Relaxed structures from a DFT study of an O vacancy holding one H in amorphous In-Ga-Zn oxide (In:Ga:Zn = 3:1:2)

They can include metastable forms and reference structures, such as a clean host or a free molecule. Learned potentials proposed many of the starting structures, and made any amorphous part.

A periodic cell (Ga12HIn36O95Zn24, charge +1), relaxed in r2SCAN:
168
Lattice="12.8635 0 0 0 12.8635 0 0 0 12.8635" pbc="T T T"
Ga 12.006 9.949 0.144
Zn 3.134 5.768 0.243
O 10.118 9.803 0.238
In 3.684 12.249 0.2
O 6.462 1.423 0.288
Zn 4.16 8.797 0.3
O 6.111 8.84 0.327
In 12.774 4.614 0.422
O 12.022 7.991 0.351
O 10.915 3.355 0.487
O 1.401 3.262 0.691
O 4.384 4.104 0.744
O 1.275 6.362 0.789
O 2.995 10.304 0.858
O 3.498 1.289 0.977
Zn 8.333 1.335 1.188
In 6.933 10.662 1.183
O 7.941 3.447 1.275
In 6.346 6.844 1.259
O 4.207 7.074 1.254
In 9.609 4.784 1.383
O 8.524 12.058 1.367
O 8.557 6.848 1.479
O 0.14 0.676 1.559
O 5.286 11.889 1.59
Zn 11.6 2.065 1.721
O 0.011 10.491 1.709
Zn 1.846 1.861 1.913
O 11.567 5.485 2.03
In 5.44 1.045 2.095
In 12.669 7.313 2.236
Ga 1.75 10.168 2.195
O 10.019 1.06 2.56
Ga 4.449 4.265 2.554
O 7.805 9.475 2.653
O 6.068 5.309 2.828
Ga 8.889 7.999 2.93
O 10.724 8.185 2.941
O 1.714 8.498 3.017
Ga 9.292 12.209 2.987
O 3.016 5.152 3.229
In 3.412 7.2 3.19
In 12.626 12.296 3.206
O 7.242 1.405 3.296
O 4.889 2.665 3.314
In 7.389 3.519 3.341
O 12.117 2.937 3.434
O 9.484 4.023 3.466
O 1.704 11.512 3.495
O 10.825 11.435 3.687
O 2.071 2.008 3.773
O 5.144 7.802 4.069
In 11.424 4.943 4.189
O 0.165 6.605 4.178
Zn 10.944 9.58 4.186
O 8.059 11.835 4.316
In 10.39 2.059 4.41
O 8.008 7.375 4.388
Zn 7.446 9.95 4.502
Zn 1.71 5.3 4.622
Zn 3.716 1.916 4.707
Ga 0.597 2.326 4.762
O 12.405 0.715 4.924
In 6.385 6.18 4.908
Zn 7.459 0.641 5.106
Ga 2.59 11.564 5.097
O 3.977 12.763 5.079
O 6.719 4.098 5.205
In 1.149 8.238 5.249
H 12.413 9.502 5.306
O 9.373 9.671 5.322
O 0.436 4.178 5.397
O 2.74 6.853 5.396
O 10.403 6.209 5.573
O 2.752 9.73 5.564
O 9.351 0.875 5.765
Zn 9.518 11.659 5.79
In 4.513 8.582 5.944
O 10.725 3.455 5.953
O 6.24 9.715 5.958
In 8.98 7.836 6.224
O 4.294 2.442 6.506
O 1.245 1.984 6.617
O 7.899 6.064 6.709
O 5.259 6.687 6.688
O 1.644 11.835 6.673
Zn 11.717 6.714 6.82
O 6.594 0.867 6.919
In 6.298 3.115 6.939
In 0.016 0.195 7.129
In 4.533 0.216 7.055
In 9.469 4.776 7.08
O 0.548 7.429 7.125
Zn 11.814 9.817 7.064
O 11.176 11.636 7.125
Zn 3.332 6.309 7.232
In 12.461 3.57 7.261
Zn 9.837 1.719 7.523
O 10.638 8.345 7.505
O 8.396 11.448 7.476
O 8.411 3.07 7.747
O 4.47 11.125 7.85
O 3.403 8.367 7.915
In 6.741 10.147 7.894
In 2.415 10.3 7.921
O 11.72 1.722 7.992
In 2.694 2.816 7.951
O 11.37 5.21 8.034
O 7.822 8.391 8.214
In 6.656 6.45 8.31
O 3.213 4.828 8.416
Ga 7.501 0.185 8.521
O 0.355 9.795 8.51
Ga 9.925 11.68 8.55
O 3.564 1.002 8.749
O 6.168 4.286 8.67
O 0.895 3.596 8.908
Ga 0.255 7.969 8.888
O 9.3 0.482 9.02
O 9.046 6.044 9.348
O 6.56 11.65 9.307
In 9.67 8.333 9.423
O 0.302 12.662 9.358
Zn 7.572 3.132 9.545
O 6.776 1.342 9.831
O 1.609 7.143 9.821
Ga 4.765 11.201 9.838
Zn 1.616 5.1 9.942
O 5.362 6.566 9.922
O 10.349 10.479 9.856
O 2.838 10.953 9.938
In 12.756 1.995 9.966
Zn 4.583 4.737 9.985
O 11.633 7.535 9.971
In 3.814 7.94 9.959
Zn 2.149 0.03 10.131
O 10.99 3.345 10.092
Zn 12.384 10.951 10.117
Zn 4.84 1.401 10.17
In 11.089 5.418 10.174
O 5.349 9.451 10.152
O 1.967 1.881 10.75
O 4.872 3.063 11.099
In 8.083 5.842 11.178
O 8.465 8.089 11.219
O 4.771 12.502 11.245
O 8.147 3.644 11.279
O 2.977 5.007 11.337
O 0.012 5.391 11.337
Zn 6.89 9.293 11.329
O 0.259 9.574 11.469
Zn 6.907 0.196 11.592
In 10.035 2.43 11.614
Zn 2.05 10.26 11.642
O 12.033 1.456 11.813
In 0.749 7.417 11.811
O 2.88 8.408 11.766
O 7.467 11.112 11.963
O 8.949 0.782 12.139
O 1.715 12.226 12.149
In 3.008 2.966 12.214
O 9.972 5.798 12.204
O 11.682 11.669 12.19
In 9.53 11.622 12.252
O 6.538 5.632 12.47
Ga 0.079 0.108 12.608
In 6.352 3.505 12.621
In 9.891 7.795 12.848

A periodic cell (Ga12HIn36O95Zn24, charge +1), relaxed in HSE06:
168
Lattice="12.8635 0 0 0 12.8635 0 0 0 12.8635" pbc="T T T"
In 9.881 7.804 0.003
Ga 12.004 9.947 0.151
In 3.681 12.255 0.195
O 6.471 1.45 0.289
Zn 3.12 5.763 0.25
Zn 4.153 8.795 0.305
O 6.111 8.844 0.339
O 10.119 9.804 0.252
In 12.775 4.617 0.408
O 12.013 7.991 0.352
O 10.924 3.356 0.49
O 1.407 3.28 0.685
O 4.394 4.106 0.742
O 1.257 6.37 0.77
O 3.007 10.316 0.869
O 3.496 1.288 0.963
Zn 8.329 1.365 1.212
In 6.338 6.832 1.232
In 6.916 10.665 1.2
O 7.937 3.483 1.278
O 4.21 7.073 1.261
In 9.622 4.786 1.385
O 8.507 12.057 1.4
O 8.533 6.859 1.48
O 0.133 0.669 1.561
O 5.292 11.919 1.576
Zn 11.599 2.063 1.73
O 0.023 10.482 1.708
Zn 1.846 1.87 1.904
O 11.577 5.471 2.029
In 5.439 1.069 2.073
In 12.655 7.301 2.224
Ga 1.757 10.16 2.199
Ga 4.455 4.27 2.549
O 10.008 1.07 2.57
O 7.775 9.479 2.668
O 6.066 5.318 2.827
Ga 8.858 8.002 2.932
O 10.694 8.173 2.923
O 1.73 8.491 3.015
Ga 9.298 12.223 3.003
O 3.027 5.163 3.222
In 3.417 7.201 3.195
In 12.641 12.293 3.209
O 7.231 1.437 3.293
O 4.869 2.66 3.297
In 7.399 3.542 3.34
O 12.11 2.936 3.442
O 9.488 4.027 3.46
O 1.699 11.496 3.506
O 10.838 11.438 3.663
O 2.061 2.02 3.768
O 5.125 7.799 4.094
In 11.431 4.936 4.183
O 0.163 6.607 4.156
Zn 10.928 9.579 4.152
O 8.069 11.844 4.327
In 10.398 2.059 4.41
O 8.001 7.368 4.4
Zn 7.442 9.963 4.521
Zn 1.702 5.301 4.606
Zn 3.71 1.904 4.699
Ga 0.594 2.323 4.762
O 12.414 0.711 4.915
In 6.375 6.19 4.906
Zn 7.47 0.654 5.102
Ga 2.577 11.551 5.112
O 3.949 12.76 5.109
O 6.717 4.116 5.2
In 1.149 8.225 5.244
H 12.431 9.478 5.29
O 9.371 9.656 5.314
O 0.433 4.173 5.398
O 2.729 6.843 5.4
O 10.409 6.186 5.561
O 2.749 9.72 5.568
O 9.359 0.88 5.751
Zn 9.526 11.653 5.791
O 10.731 3.439 5.948
In 4.507 8.589 5.955
O 6.221 9.725 5.977
In 8.993 7.82 6.214
O 4.301 2.449 6.497
O 1.241 1.981 6.615
O 7.92 6.066 6.731
O 5.269 6.697 6.684
O 1.611 11.809 6.671
Zn 11.703 6.7 6.835
O 6.589 0.879 6.922
In 6.295 3.128 6.929
In 9.472 4.757 7.044
In 0.014 0.193 7.131
In 4.536 0.23 7.062
O 0.535 7.428 7.113
Zn 11.812 9.809 7.089
O 11.18 11.634 7.117
Zn 3.346 6.31 7.233
In 12.463 3.557 7.259
Zn 9.839 1.714 7.518
O 10.626 8.329 7.492
O 8.397 11.444 7.467
O 8.411 3.073 7.733
In 2.693 2.817 7.929
O 3.406 8.384 7.924
In 6.77 10.14 7.891
In 2.417 10.31 7.929
O 4.445 11.155 7.859
O 11.727 1.719 7.994
O 11.353 5.178 8.023
O 7.822 8.383 8.22
In 6.652 6.452 8.302
O 3.21 4.811 8.4
Ga 7.496 0.183 8.517
O 0.375 9.778 8.509
Ga 9.923 11.671 8.537
O 3.571 1.033 8.741
O 6.177 4.289 8.654
O 0.898 3.58 8.901
Ga 0.275 7.956 8.877
O 9.292 0.468 9.001
O 6.558 11.639 9.284
O 9.078 6.056 9.388
In 9.679 8.313 9.418
O 0.301 12.662 9.355
Zn 7.57 3.129 9.539
O 6.783 1.33 9.838
O 1.613 7.138 9.827
O 10.383 10.438 9.785
Ga 4.765 11.2 9.832
Zn 1.618 5.091 9.943
O 5.333 6.571 9.88
O 11.647 7.518 9.939
O 2.837 10.952 9.94
In 12.765 1.99 9.968
Zn 4.575 4.739 9.976
In 3.82 7.962 9.96
Zn 2.143 0.027 10.139
O 11.01 3.345 10.117
Zn 12.38 10.929 10.1
Zn 4.843 1.403 10.175
In 11.095 5.412 10.157
O 5.35 9.46 10.175
O 1.962 1.871 10.771
O 4.877 3.069 11.101
In 8.121 5.836 11.199
O 8.486 8.095 11.225
O 4.763 12.499 11.242
O 8.157 3.645 11.274
O 2.969 4.99 11.343
O 12.861 5.399 11.336
Zn 6.905 9.304 11.346
O 0.251 9.57 11.479
Zn 6.92 0.206 11.606
In 10.053 2.433 11.626
Zn 2.045 10.255 11.642
O 12.037 1.442 11.802
In 0.733 7.418 11.801
O 2.882 8.409 11.759
O 7.484 11.128 11.991
O 8.972 0.8 12.179
In 3.009 2.969 12.209
O 9.977 5.807 12.242
O 11.664 11.668 12.214
O 1.71 12.216 12.162
In 9.527 11.647 12.35
O 6.546 5.638 12.444
Ga 0.073 0.099 12.609
In 6.358 3.519 12.609

A periodic cell (Ga12HIn36O95Zn24, charge -1), relaxed in r2SCAN:
168
Lattice="12.8635 0 0 0 12.8635 0 0 0 12.8635" pbc="T T T"
In 9.891 7.799 0.004
Ga 12.005 9.958 0.103
O 10.114 9.814 0.241
In 3.676 12.26 0.198
O 6.439 1.458 0.291
Zn 3.152 5.779 0.262
O 12.027 8.002 0.348
Zn 4.165 8.8 0.329
O 6.111 8.842 0.329
O 10.902 3.363 0.508
In 12.776 4.607 0.462
O 1.376 3.221 0.725
O 4.366 4.115 0.78
O 1.285 6.343 0.813
O 3.019 10.321 0.835
O 3.486 1.291 0.996
Zn 8.324 1.442 1.095
In 6.908 10.659 1.189
O 7.913 3.483 1.285
In 6.35 6.886 1.34
O 4.2 7.08 1.294
O 8.425 12.12 1.344
In 9.597 4.811 1.397
O 8.566 6.875 1.505
O 0.078 0.624 1.63
O 0.051 10.568 1.6
O 5.276 11.906 1.588
Zn 11.578 2.041 1.732
Zn 1.799 1.787 1.938
O 11.553 5.52 2.009
In 5.446 1.047 2.117
Ga 1.759 10.215 2.175
In 12.671 7.353 2.255
O 9.863 1.241 2.494
Ga 4.455 4.303 2.592
O 7.73 9.432 2.649
O 6.098 5.297 2.852
O 10.735 8.274 2.889
Ga 8.917 8.04 2.957
O 1.66 8.536 2.952
Ga 9.032 12.443 3.005
In 3.329 7.259 3.219
O 4.918 2.689 3.317
O 3.05 5.184 3.322
In 12.594 12.158 3.308
O 7.23 1.377 3.357
O 12.115 2.949 3.436
In 7.408 3.5 3.365
O 1.866 11.633 3.385
O 9.484 4.079 3.476
O 10.562 11.698 3.654
O 2.085 2.063 3.78
O 5.134 7.762 4.028
Zn 11.018 9.784 4.019
O 0.151 6.555 4.15
In 11.443 4.955 4.176
H 12.532 10.443 4.265
O 7.877 11.828 4.331
In 10.406 2.046 4.407
O 8.05 7.335 4.386
Zn 7.418 9.926 4.504
Zn 3.732 1.947 4.704
Zn 1.693 5.365 4.676
Ga 0.606 2.34 4.773
O 12.405 0.74 4.936
In 6.394 6.179 4.922
Ga 2.676 11.579 5.036
O 4.049 12.819 5.058
Zn 7.392 0.611 5.2
O 6.773 4.088 5.236
O 9.431 9.641 5.199
O 0.438 4.178 5.426
O 2.631 7.011 5.403
In 0.919 8.335 5.391
O 10.465 6.19 5.605
O 2.889 9.813 5.58
O 9.331 0.855 5.733
Zn 9.573 11.63 5.665
In 4.473 8.479 5.94
O 10.71 3.411 5.973
O 6.235 9.607 5.957
In 9.066 7.833 6.191
O 4.292 2.471 6.513
O 1.251 1.995 6.631
O 7.932 6.084 6.726
O 5.243 6.64 6.662
O 1.756 11.921 6.651
Zn 11.786 6.673 6.88
Zn 12.019 9.7 6.886
O 6.569 0.869 6.984
In 6.292 3.122 6.96
In 0.035 0.166 7.104
In 4.487 0.233 7.064
In 9.461 4.758 7.069
O 11.257 11.527 7.058
In 12.452 3.553 7.283
Zn 2.786 6.451 7.366
O 0.728 6.947 7.394
O 8.422 11.418 7.377
Zn 9.841 1.695 7.499
O 10.703 8.311 7.499
O 8.41 3.048 7.768
In 6.77 10.144 7.842
In 2.689 2.856 7.949
In 2.444 10.306 7.868
O 4.514 11.151 7.876
O 11.726 1.684 7.993
O 3.378 8.357 7.969
O 11.318 5.154 8.065
O 7.843 8.393 8.218
In 6.611 6.47 8.268
O 3.168 4.869 8.433
Ga 9.963 11.599 8.438
Ga 7.526 0.157 8.54
O 0.43 9.7 8.532
O 6.162 4.283 8.689
O 3.566 1.045 8.763
O 0.879 3.565 8.943
Ga 0.3 7.89 8.947
O 9.336 0.404 8.962
O 6.628 11.596 9.318
O 0.317 12.63 9.339
O 9.056 6.045 9.388
In 9.695 8.314 9.404
Zn 7.575 3.132 9.564
O 6.796 1.322 9.847
O 10.376 10.434 9.784
Ga 4.793 11.197 9.836
O 1.662 7.112 9.932
O 2.855 10.97 9.926
In 12.754 1.944 9.979
Zn 4.56 4.749 9.969
Zn 1.589 5.064 9.998
O 5.396 6.564 9.953
O 11.649 7.504 10.005
In 3.83 7.932 10.004
Zn 12.393 10.89 10.046
Zn 2.151 0.021 10.139
O 10.998 3.318 10.1
Zn 4.852 1.418 10.174
In 11.068 5.401 10.199
O 5.336 9.451 10.203
O 1.968 1.861 10.781
O 4.864 3.075 11.111
In 8.044 5.88 11.187
O 8.479 8.106 11.227
O 4.79 12.509 11.242
O 8.129 3.665 11.299
Zn 6.908 9.296 11.327
O 2.975 4.982 11.373
O 12.858 5.367 11.37
O 0.267 9.572 11.452
Zn 6.891 0.194 11.609
In 10.05 2.447 11.636
Zn 2.059 10.262 11.627
O 2.89 8.418 11.803
O 12.044 1.448 11.851
In 0.758 7.409 11.858
O 7.466 11.115 11.969
O 8.938 0.801 12.105
O 9.943 5.8 12.22
O 11.649 11.673 12.151
O 1.699 12.227 12.162
In 2.995 2.953 12.252
In 9.513 11.643 12.296
O 6.534 5.675 12.528
In 6.322 3.554 12.638
Ga 0.054 0.072 12.666

A periodic cell (Ga12HIn36O95Zn24, charge -1), relaxed in HSE06:
168
Lattice="12.8635 0 0 0 12.8635 0 0 0 12.8635" pbc="T T T"
In 9.885 7.808 0.023
Ga 12.001 9.962 0.11
In 3.673 12.265 0.196
O 6.445 1.482 0.291
Zn 3.138 5.772 0.267
O 12.023 8.005 0.347
Zn 4.158 8.799 0.334
O 6.111 8.848 0.348
O 10.114 9.813 0.255
In 12.776 4.606 0.442
O 10.909 3.358 0.508
O 1.381 3.237 0.713
O 4.377 4.117 0.775
O 1.268 6.347 0.787
O 3.03 10.334 0.846
O 3.483 1.292 0.979
Zn 8.32 1.47 1.12
In 6.89 10.665 1.207
O 7.912 3.513 1.284
In 6.339 6.866 1.304
O 4.203 7.077 1.296
In 9.611 4.814 1.393
O 8.408 12.125 1.374
O 8.538 6.889 1.5
O 0.074 0.62 1.634
O 0.062 10.559 1.601
O 5.282 11.938 1.576
Zn 11.574 2.04 1.744
Zn 1.8 1.802 1.93
O 11.567 5.505 1.994
In 5.445 1.075 2.096
In 12.667 7.338 2.239
Ga 1.764 10.206 2.179
O 9.859 1.247 2.521
Ga 4.461 4.306 2.585
O 7.723 9.458 2.666
O 6.096 5.305 2.847
O 10.709 8.253 2.868
O 1.672 8.519 2.932
Ga 8.886 8.046 2.952
Ga 9.043 12.445 3.018
In 3.334 7.258 3.223
O 4.888 2.684 3.302
O 3.058 5.194 3.309
In 12.606 12.149 3.31
O 7.214 1.418 3.354
O 12.112 2.95 3.444
In 7.431 3.528 3.363
O 1.863 11.609 3.402
O 9.49 4.102 3.458
O 10.574 11.699 3.644
O 2.076 2.066 3.777
O 5.116 7.765 4.046
Zn 11 9.776 3.978
O 0.143 6.54 4.123
In 11.446 4.946 4.16
H 12.534 10.436 4.25
O 7.889 11.847 4.34
In 10.442 2.018 4.423
O 8.043 7.334 4.392
Zn 7.42 9.946 4.527
Zn 3.725 1.936 4.702
Zn 1.686 5.361 4.655
Ga 0.609 2.338 4.777
O 12.406 0.74 4.928
In 6.389 6.193 4.91
Ga 2.663 11.569 5.057
O 4.018 12.819 5.096
Zn 7.409 0.634 5.195
O 6.778 4.109 5.228
O 9.43 9.627 5.196
O 0.441 4.168 5.432
O 2.618 7.002 5.404
In 0.912 8.313 5.387
O 10.473 6.167 5.59
O 2.904 9.812 5.6
O 9.343 0.854 5.731
Zn 9.583 11.623 5.665
In 4.474 8.483 5.948
O 10.716 3.394 5.963
O 6.222 9.622 5.976
In 9.088 7.812 6.172
O 4.301 2.483 6.507
O 1.251 1.985 6.63
O 5.273 6.661 6.648
O 1.704 11.882 6.647
O 7.961 6.09 6.752
In 6.288 3.143 6.947
Zn 11.771 6.656 6.894
Zn 12.017 9.693 6.895
O 6.571 0.884 6.985
In 9.464 4.737 7.027
In 0.03 0.165 7.11
In 4.504 0.247 7.075
O 11.259 11.528 7.054
In 12.453 3.543 7.281
Zn 2.762 6.459 7.378
O 0.717 6.919 7.407
O 8.425 11.41 7.372
Zn 9.841 1.691 7.503
O 10.692 8.29 7.491
O 8.409 3.052 7.754
In 6.799 10.136 7.842
In 2.688 2.855 7.93
In 2.448 10.307 7.868
O 4.49 11.178 7.888
O 11.733 1.684 7.993
O 3.377 8.36 7.979
O 11.297 5.12 8.053
O 7.838 8.386 8.241
In 6.608 6.476 8.259
O 3.16 4.854 8.42
Ga 9.96 11.59 8.429
Ga 7.519 0.156 8.539
O 0.445 9.682 8.524
O 6.171 4.29 8.671
O 3.575 1.073 8.751
O 9.328 0.39 8.948
O 0.88 3.55 8.934
Ga 0.31 7.88 8.944
O 6.622 11.587 9.296
O 0.311 12.631 9.338
O 9.089 6.059 9.43
In 9.699 8.296 9.402
Zn 7.569 3.131 9.557
O 10.402 10.401 9.732
Ga 4.788 11.195 9.833
O 6.801 1.312 9.854
O 5.367 6.573 9.913
O 1.661 7.113 9.944
O 2.848 10.966 9.926
In 12.765 1.942 9.979
Zn 4.552 4.755 9.957
Zn 1.589 5.058 9.998
O 11.655 7.49 9.984
In 3.833 7.953 10.006
Zn 12.394 10.866 10.019
Zn 2.143 0.013 10.147
O 11.015 3.316 10.122
Zn 4.852 1.418 10.18
In 11.073 5.393 10.181
O 5.333 9.462 10.231
O 1.97 1.853 10.792
O 4.869 3.082 11.11
In 8.085 5.874 11.21
O 8.496 8.108 11.239
O 4.779 12.507 11.24
O 8.139 3.666 11.291
Zn 6.919 9.305 11.348
O 2.967 4.966 11.376
O 12.844 5.372 11.364
O 0.254 9.576 11.457
Zn 6.901 0.202 11.623
In 10.069 2.443 11.644
Zn 2.052 10.26 11.629
O 12.053 1.437 11.839
In 0.74 7.411 11.848
O 2.891 8.422 11.798
O 7.478 11.129 11.997
O 8.96 0.816 12.146
In 2.998 2.955 12.245
O 11.625 11.68 12.194
O 1.694 12.221 12.174
O 9.951 5.809 12.257
In 9.508 11.662 12.384
O 6.538 5.676 12.495
In 6.328 3.563 12.623
Ga 0.049 0.067 12.671

A periodic cell (Ga12HIn36O95Zn24, charge +1), relaxed in r2SCAN:
168
Lattice="12.8635 0 0 0 12.8635 0 0 0 12.8635" pbc="T T T"
In 9.918 7.764 0.055
Ga 12.103 9.949 0.083
In 3.703 12.227 0.223
O 6.493 1.395 0.304
Zn 3.143 5.747 0.29
O 12.036 8.017 0.358
Zn 4.181 8.815 0.396
O 6.151 8.828 0.435
O 10.151 9.855 0.35
O 10.939 3.351 0.501
In 12.792 4.625 0.496
O 1.4 3.238 0.753
O 4.387 4.093 0.808
O 1.284 6.352 0.858
O 3.009 10.318 0.942
O 3.533 1.254 1.035
Zn 8.409 1.352 1.019
In 7.004 10.66 1.199
O 7.94 3.393 1.31
In 6.316 6.8 1.317
O 4.191 7.057 1.296
In 9.608 4.742 1.41
O 8.537 12.084 1.433
O 8.542 6.786 1.531
O 0.127 0.632 1.595
O 5.332 11.848 1.596
Zn 11.64 2.063 1.738
O 12.823 10.505 1.72
Zn 1.849 1.801 1.946
O 11.532 5.537 2.04
In 5.505 0.984 2.125
Ga 1.718 10.198 2.235
In 12.633 7.378 2.299
Zn 10.102 10.183 2.314
O 9.943 1.264 2.525
Ga 4.481 4.26 2.62
O 8.114 9.508 2.632
O 6.126 5.263 2.865
O 10.671 8.344 2.878
Ga 8.922 7.816 3.024
O 1.648 8.515 2.995
Ga 8.941 12.63 3.123
In 3.336 7.229 3.225
O 5.033 2.643 3.32
In 12.528 12.248 3.263
O 7.333 1.235 3.416
In 7.417 3.41 3.382
O 3.098 5.148 3.389
O 12.152 2.96 3.456
O 9.485 4.074 3.508
O 1.651 11.529 3.546
O 10.577 11.584 3.556
O 2.121 2.04 3.793
O 5.15 7.756 4.011
In 11.455 4.97 4.223
O 0.121 6.578 4.192
In 10.416 2.12 4.428
O 7.965 11.739 4.44
O 7.96 7.455 4.492
Zn 7.445 9.845 4.479
H 10.224 9.312 4.644
Zn 3.782 1.923 4.692
Zn 1.696 5.399 4.705
Ga 0.639 2.344 4.781
O 12.417 0.718 4.937
In 6.369 6.128 4.926
Ga 2.656 11.59 5.091
O 4.056 12.792 5.053
O 6.779 4.044 5.233
Zn 7.415 0.501 5.325
In 0.926 8.432 5.309
O 9.553 9.591 5.294
O 0.457 4.19 5.443
O 2.616 7.06 5.394
O 10.43 6.229 5.635
O 2.89 9.822 5.623
O 9.386 0.833 5.71
Zn 9.698 11.61 5.659
In 4.482 8.475 5.927
O 6.273 9.573 5.943
O 10.728 3.456 6
In 9.021 7.787 6.331
O 4.317 2.446 6.508
O 1.261 2.002 6.627
O 5.227 6.623 6.644
O 1.845 11.976 6.744
O 7.908 6.016 6.764
Zn 12.026 9.728 6.838
Zn 11.796 6.705 6.87
O 6.564 0.833 7.04
In 6.315 3.099 6.974
In 0.072 0.176 7.134
In 4.45 0.221 7.082
O 11.277 11.544 7.094
In 9.486 4.755 7.161
In 12.478 3.557 7.301
O 0.721 7.095 7.35
Zn 2.753 6.496 7.373
O 8.48 11.353 7.352
Zn 9.859 1.675 7.506
O 10.713 8.356 7.548
O 8.424 3.022 7.791
In 6.791 10.149 7.823
In 2.72 2.889 7.918
In 2.481 10.294 7.899
O 4.587 11.141 7.904
O 11.741 1.687 7.996
O 3.421 8.36 7.991
O 11.379 5.188 8.078
O 7.854 8.37 8.227
In 6.553 6.431 8.268
O 3.169 4.904 8.43
O 0.424 9.74 8.53
Ga 9.964 11.591 8.454
Ga 7.519 0.149 8.591
O 6.154 4.249 8.71
O 3.559 1.071 8.784
O 9.331 0.393 8.966
O 0.921 3.553 8.955
Ga 0.293 7.933 8.966
O 9.11 6.041 9.409
In 9.705 8.295 9.449
O 6.704 11.541 9.366
O 0.348 12.65 9.354
Zn 7.572 3.102 9.585
O 6.793 1.299 9.889
O 1.668 7.129 9.926
O 10.317 10.528 9.932
O 2.893 10.975 9.929
Ga 4.843 11.171 9.864
In 12.782 1.954 9.986
Zn 4.564 4.735 10.001
Zn 1.615 5.07 10
O 5.405 6.55 9.978
O 11.66 7.528 10.043
In 3.841 7.918 10.033
Zn 12.464 10.919 10.05
Zn 2.193 0.025 10.134
O 11.028 3.329 10.1
Zn 4.851 1.401 10.199
In 11.119 5.406 10.221
O 5.341 9.431 10.29
O 1.95 1.818 10.87
O 4.875 3.055 11.142
In 8.087 5.835 11.197
O 8.162 3.623 11.315
O 8.529 8.105 11.289
O 4.827 12.481 11.268
O 2.99 4.98 11.388
O 0.033 5.374 11.395
Zn 6.914 9.252 11.381
O 0.323 9.542 11.444
Zn 6.905 0.14 11.622
In 10.073 2.428 11.62
Zn 2.113 10.25 11.615
O 12.029 1.414 11.828
O 2.92 8.423 11.844
In 0.806 7.392 11.88
O 7.539 11.069 11.991
In 9.604 11.569 11.977
O 8.994 0.727 12.054
O 11.735 11.633 12.134
O 1.735 12.178 12.184
In 3.011 2.947 12.273
O 9.967 5.779 12.251
O 6.556 5.618 12.51
Ga 0.108 0.093 12.627
In 6.347 3.497 12.656
